Relaxed structures: amorphous Al72Sr28 oxide

A learned potential made each cell by melting and quenching, and DFT then relaxed it at 0 K.

A cell of the glass, with its volume free (Al30O57Sr12), relaxed in r2SCAN+rVV10:
99
Lattice="10.9461 0 0 0 10.9461 0 0 0 10.9461" pbc="T T T"
O 8.146 2.396 0.035
Al 0.209 3.715 0.148
O 3.758 4.544 0.087
Sr 7.096 7.442 0.139
O 2.343 10.588 0.272
O 0.825 5.383 0.506
Al 8.528 3.971 0.633
O 9.608 7.332 0.622
O 0.818 2.163 0.714
O 4.177 1.924 1.042
Sr 6.604 1.058 1.247
O 7.468 5.246 1.221
Sr 1.295 8.502 1.298
O 4.812 10.259 1.405
O 10.684 10.706 1.436
Al 3.374 0.374 1.465
Al 3.741 3.562 1.499
O 9.994 3.918 1.684
O 5.277 7.447 1.777
O 7.821 9.828 1.836
Al 0.618 1.122 2.111
Al 1.494 5.232 2.199
O 2.763 6.443 2.163
Al 9.523 9.784 2.299
O 4.995 4.445 2.428
O 2.316 3.706 2.476
O 7.737 3.023 2.623
Al 6.727 4.461 2.606
Al 4.432 6.166 2.612
Al 4.803 8.937 2.563
O 2.243 0.599 2.959
Sr 9.328 6.395 3.017
O 10.468 8.515 3.035
Al 9.468 3.089 3.137
O 3.128 9.07 3.116
O 10.648 1.827 3.471
Al 7.302 10.194 3.51
O 0.595 5.646 3.619
O 6.425 0.719 3.715
O 6.02 9.064 3.895
O 6.992 5.32 4.111
O 8.974 10.219 4.087
O 4.551 6.455 4.339
Al 2.572 10.241 4.385
O 9.314 3.99 4.637
Sr 2.282 7.186 4.568
Sr 2.069 2.713 4.674
Al 10.213 9.007 4.798
O 1.122 9.26 4.976
Al 6.043 1.296 5.323
Al 7.684 4.096 5.303
O 9.628 7.469 5.406
Al 5.822 6.23 5.537
Al 5.529 9.259 5.594
O 3.864 9.766 5.565
O 4.384 1.703 5.692
O 7.295 2.441 5.7
Sr 9.536 1.369 5.887
O 1.928 0.43 5.958
Sr 10.827 5.429 5.991
O 2.348 4.469 6.27
O 6.349 7.842 6.28
O 6.397 10.698 6.358
O 6.801 5.051 6.48
O 10.178 10.003 6.456
Al 0.977 9.997 6.613
Al 3.431 0.836 6.9
O 0.299 3.047 6.89
O 4.671 6.307 7.031
O 1.867 7.026 7.083
Al 3.066 5.745 7.198
O 9.137 4.584 7.539
Sr 8.716 8.159 7.491
Al 1.801 3.512 7.839
O 2.712 2.038 8.033
Al 7.51 4.903 8.084
Al 6 10.625 8.139
O 4.287 0.007 8.187
Al 5.733 7.265 8.18
Al 10.143 3.376 8.287
O 1.35 9.496 8.254
O 9.297 1.846 8.464
Al 1.246 7.736 8.574
O 2.828 4.869 8.696
O 7.275 6.51 8.716
O 6.174 8.972 8.695
O 6.834 3.535 8.901
O 10.621 7.036 8.907
O 6.65 0.79 9.298
Al 7.784 2.102 9.307
O 0.658 3.395 9.335
Sr 4.572 2.78 9.417
O 4.737 6.918 9.64
Sr 0.841 0.755 9.701
Sr 3.883 9.262 9.928
O 2.191 7.378 10.037
Al 3.322 5.939 10.081
O 9.601 4.596 10.258
Al 10.377 6.24 10.476

A cell of the glass, with its volume free (Al30O57Sr12), relaxed in r2SCAN+rVV10:
99
Lattice="10.9441 0 0 0 10.9441 0 0 0 10.9441" pbc="T T T"
Sr 3.53 10.102 0.025
Al 4.603 2.424 0.114
Al 10.252 9.255 0.249
O 0.151 2.568 0.298
O 2.985 3.708 0.431
O 4.651 6.014 0.502
Al 0.624 6.294 0.492
O 5.891 3.324 0.806
Al 6.217 6.793 0.81
Al 2.089 2.323 1.023
O 10.579 7.72 1.071
O 10.165 10.852 1.081
O 2.742 7.862 1.153
O 3.807 1.638 1.538
Sr 7.73 0.704 1.621
O 7.142 5.601 1.8
O 5.986 8.239 1.757
O 0.791 5.776 2.183
Al 6.394 4.054 2.291
Sr 10.278 3.807 2.424
O 2.787 10.224 2.399
Sr 3.274 5.423 2.465
O 1.3 2.266 2.601
O 7.767 3.026 2.629
Al 3.914 0.503 2.848
Al 10.901 7.249 2.829
Al 2.686 8.531 2.766
Al 6.255 9.128 3.225
O 7.969 9.561 3.226
O 5.476 10.745 3.211
Sr 0.452 10.883 3.162
O 1.049 8.475 3.409
O 5.381 4.347 3.717
O 9.023 1.109 3.808
O 3.7 7.668 3.869
O 9.856 6.948 4.134
Al 2.009 2.395 4.214
O 3.234 1.171 4.31
Al 8.237 2.631 4.295
Sr 7.742 6.141 4.286
O 2.674 3.958 4.386
Al 8.597 10.484 4.538
O 9.166 4.058 4.681
O 6.052 8.311 4.897
Al 4.261 4.155 5.103
O 10.195 10.251 5.238
O 0.667 2.01 5.261
O 7.063 2.17 5.462
Al 4.482 7.468 5.461
Sr 5.106 0.748 5.625
O 4.065 5.754 5.784
Sr 0.462 8.112 5.86
O 7.402 10.517 5.866
Al 10.792 0.715 6.139
O 4.399 3.071 6.497
Sr 10.786 4.02 6.479
Al 6.572 8.906 6.646
O 3.135 7.952 6.695
Al 7.671 1.138 6.761
O 9.411 1.573 6.936
O 1.163 5.955 6.855
O 1.116 0.064 7.083
Al 2.849 6.165 7.077
O 5.583 7.412 7.187
O 5.235 9.945 7.315
O 8.054 8.386 7.454
O 6.428 1.911 7.941
Al 5.388 3.402 7.92
Al 3.966 8.907 7.992
O 10.589 8.948 8.048
Sr 2.622 1.581 8.195
O 6.354 4.806 8.264
O 8.024 0.107 8.382
Al 8.954 9.527 8.439
O 3.767 5.587 8.523
Al 0.924 10.053 8.601
Al 5.536 6.401 8.686
O 2.745 9.987 8.662
Al 9.301 1.692 8.819
O 9.656 3.45 8.802
O 1.517 3.68 8.94
Sr 9.018 6.8 9.057
O 10.681 0.701 9.167
O 4.297 3.102 9.345
Al 6.76 0.953 9.397
O 4.307 7.954 9.495
Al 2.931 4.459 9.716
Al 0.049 3.746 9.904
O 6.8 6.659 10.044
O 8.905 9.01 10.127
O 8.106 1.767 10.215
Sr 7.622 4.196 10.362
O 2.029 6.023 10.401
O 0.798 9.757 10.403
O 5.413 0.825 10.463
O 2.068 1.081 10.704
O 10.37 5.244 10.662
Al 3.448 7.04 10.74
Al 0.332 0.698 10.811

A cell of the glass, with its volume free (Al30O57Sr12), relaxed in r2SCAN+rVV10:
99
Lattice="11.0924 0 0 0 11.0924 0 0 0 11.0924" pbc="T T T"
Sr 10.122 7.968 0.129
O 6.451 4.84 0.171
O 0.374 10.785 0.191
O 9.07 1.299 0.29
Al 1.668 0.842 0.389
O 3.114 10.93 0.368
O 7.91 6.945 0.574
Sr 4.234 5.992 0.672
O 6.232 9.218 0.919
O 9.256 4.282 1.115
Sr 0.617 3.905 1.23
Al 7.803 5.304 1.212
Sr 1.94 9.062 1.373
Sr 5.292 0.259 1.565
O 1.67 1.844 1.77
Al 7.238 8.087 1.767
Al 8.397 1.539 1.872
O 2.603 4.92 1.886
O 0.577 6.997 1.862
O 8.815 8.663 2.411
O 7.359 2.839 2.55
O 7.662 0.173 2.714
O 3.188 7.509 2.724
O 9.772 2.204 2.832
Al 1.938 6.232 2.757
O 6.087 7.305 2.875
Al 8.838 3.808 2.954
O 8.05 5.441 2.978
Al 2.033 1.1 3.295
O 1.484 10.495 3.313
Al 8.717 10.084 3.435
O 3.771 0.942 3.668
Sr 10.141 6.717 3.667
Al 4.605 7.785 3.689
O 4.904 9.463 4.157
O 10.112 10.9 4.18
Al 10.38 1.559 4.335
O 1.223 5.788 4.287
O 0.987 1.905 4.477
Sr 5.939 2.196 4.473
O 9.723 4.088 4.554
Al 0.618 10.13 4.822
O 7.99 9.303 4.881
Sr 7.004 6.241 4.992
Al 3.951 10.857 5.028
O 4.416 6.823 5.158
O 10.839 8.604 5.216
Al 6.283 9.656 5.379
O 2.472 9.728 5.597
O 5.639 0.143 5.687
Sr 1.123 3.934 5.842
O 7.278 3.806 5.888
Sr 1.977 7.36 5.87
O 9.588 1.775 6.012
Al 8.968 3.476 6.018
Al 9.265 8.741 6.064
O 3.146 0.851 6.383
O 4.81 3.226 6.362
O 9.034 7.031 6.507
O 6.175 8.365 6.493
O 0.452 10.941 6.55
Al 4.935 7.203 6.822
Al 2.123 10.7 7.051
Al 6.076 4.082 7.179
Al 10.036 0.47 7.257
Al 3.736 2.233 7.25
O 5.899 5.815 7.323
O 9.088 9.992 7.289
O 9.552 4.28 7.433
O 0.681 5.995 7.425
Al 10.013 5.965 7.514
O 3.512 7.57 7.727
O 2.43 3.26 7.762
O 7.471 0.546 8.656
O 4.446 1.498 8.676
O 2.645 10.131 8.668
O 6.611 3.614 8.787
Al 8.025 9.978 8.783
O 10.258 1.07 8.873
Al 0.754 6.072 9.23
Sr 7.382 6.399 9.239
Al 2.929 8.335 9.162
O 6.874 8.704 9.202
O 9.999 6.317 9.274
Al 6.013 1.023 9.389
Al 2.484 3.437 9.502
Sr 8.91 2.986 9.649
Al 3.476 0.316 9.735
O 1.476 7.569 9.815
O 2.195 1.729 10.044
O 1.19 4.555 9.989
O 9.208 9.792 10.044
O 5.144 10.7 9.998
O 4.005 4.073 10.149
Al 5.664 3.574 10.319
Al 10.026 0.179 10.418
O 4.167 8.124 10.396
Al 5.641 9.085 10.385
O 6.067 1.969 10.883
